Relaxed point defects in AlTiN2 (P4/mmm)

Each is one defect in a periodic cell, named by the atoms that it adds and removes. Nearby atoms may have rearranged, and its site needn't be the most stable one. Unless it was free, the lattice is the bulk crystal's, which may come from another functional.

One Al vacancy (Al17N36Ti18), relaxed in r2SCAN:
71
Lattice="-2.927 -8.781 0 -5.854 5.854 -4.2044 2.927 2.927 -8.4088" pbc="T T T"
Ti -4.428 -1.426 -10.583
Ti -4.418 1.43 -10.576
N -2.93 -0.002 -10.532
N -2.927 2.933 -10.49
Ti -4.395 4.389 -10.543
Ti -1.451 4.398 -10.507
N -2.928 5.857 -10.527
N -5.857 0.002 -10.362
N -1.57 -4.283 -8.406
Al 0.001 -3.03 -8.408
Al -2.957 -2.906 -8.421
N -4.379 -1.473 -8.406
N -1.471 -1.434 -8.413
Al -5.868 -0.002 -8.388
Al -2.951 0.009 -8.424
Al -0.021 -0.024 -8.42
N 1.353 1.362 -8.41
N -4.384 1.474 -8.407
N -1.487 1.459 -8.415
Al -2.936 2.939 -8.415
Al 0.092 2.93 -8.406
N -4.385 4.381 -8.415
N -1.489 4.403 -8.409
Al -2.946 5.866 -8.41
Ti -1.43 -4.418 -6.369
Ti 1.492 1.498 -6.378
N -5.855 -2.928 -6.288
N -2.929 -2.932 -6.284
N -0.002 -2.928 -6.32
Ti -4.389 -1.454 -6.281
Ti -1.481 -1.464 -6.32
N -5.857 0.002 -6.336
N -2.927 0 -6.307
N 0.003 -0.002 -6.277
Ti -4.373 1.464 -6.293
Ti -1.465 1.454 -6.332
N -5.852 2.928 -6.293
N -2.925 2.932 -6.329
N 0.001 2.928 -6.325
Ti -1.464 4.391 -6.307
Ti -7.346 -1.498 -6.235
Ti -4.424 4.418 -6.244
Al -2.908 -5.866 -4.203
N -4.365 -4.403 -4.204
N -1.469 -4.381 -4.198
Al -5.946 -2.93 -4.207
Al -2.918 -2.939 -4.198
Al 0 -2.927 -4.204
N -4.367 -1.459 -4.199
N -1.47 -1.474 -4.206
N -7.207 -1.362 -4.203
Al -5.833 0.024 -4.193
Al -2.903 -0.009 -4.189
Al 0.014 0.002 -4.225
N -4.383 1.434 -4.2
N -1.475 1.473 -4.208
N 1.464 1.464 -4.204
Al -2.897 2.906 -4.192
Al -5.855 3.03 -4.205
N -4.284 4.283 -4.207
N 0.003 -0.002 -2.251
N -2.926 -5.857 -2.087
Ti -4.403 -4.398 -2.106
Ti -1.459 -4.389 -2.07
N -2.927 -2.933 -2.123
Ti -4.391 -1.464 -2.102
N -2.924 0.002 -2.081
N -2.927 2.927 -2.102
Ti -1.436 -1.43 -2.037
Ti -1.426 1.426 -2.03
N -1.464 -4.391 0
